Relaxed structures from a DFT study of a 4-layer stack of MoSe2 in AbA CaC AcA CbC stacking; sites lettered from the bottom, anions in capitals

They can include metastable forms, forms that only their symmetry keeps from distorting, and reference structures, such as a clean host or a free molecule. Many lattices were held, and may come from another functional.

A free-standing sheet (4 Mo and 8 Se atoms), relaxed in r2SCAN+rVV10:
12
Lattice="2.8598 -1.6511 0 2.8598 1.6511 0 0 0 37" pbc="T T F"
Se 0 0 6.983
Mo 1.907 0 8.644
Se 0 0 10.305
Se 3.813 0 13.555
Mo 0 0 15.216
Se 3.813 0 16.878
Se 0 0 20.122
Mo 3.813 0 21.784
Se 0 0 23.445
Se 3.813 0 26.695
Mo 1.907 0 28.356
Se 3.813 0 30.017

A free-standing sheet (4 Mo and 8 Se atoms), relaxed in rev-vdW-DF2:
12
Lattice="2.8525 -1.6469 0 2.8525 1.6469 0 0 0 38" pbc="T T F"
Se 0 0 7.542
Mo 1.902 0 9.221
Se 0 0 10.901
Se 3.803 0 14.056
Mo 0 0 15.737
Se 3.803 0 17.417
Se 0 0 20.583
Mo 3.803 0 22.263
Se 0 0 23.944
Se 3.803 0 27.099
Mo 1.902 0 28.779
Se 3.803 0 30.458

A free-standing sheet (4 Mo and 8 Se atoms), relaxed in optB86b-vdW:
12
Lattice="2.8502 -1.6456 0 2.8502 1.6456 0 0 0 38" pbc="T T F"
Se 0 0 7.523
Mo 1.9 0 9.202
Se 0 0 10.882
Se 3.8 0 14.05
Mo 0 0 15.731
Se 3.8 0 17.412
Se 0 0 20.588
Mo 3.8 0 22.269
Se 0 0 23.95
Se 3.8 0 27.118
Mo 1.9 0 28.798
Se 3.8 0 30.477

A free-standing sheet (4 Mo and 8 Se atoms), relaxed in LDA:
12
Lattice="2.8095 -1.6221 0 2.8095 1.6221 0 0 0 37" pbc="T T F"
Se 0 0 7.275
Mo 1.873 0 8.937
Se 0 0 10.601
Se 3.746 0 13.645
Mo 0 0 15.309
Se 3.746 0 16.974
Se 0 0 20.026
Mo 3.746 0 21.691
Se 0 0 23.355
Se 3.746 0 26.399
Mo 1.873 0 28.063
Se 3.746 0 29.725
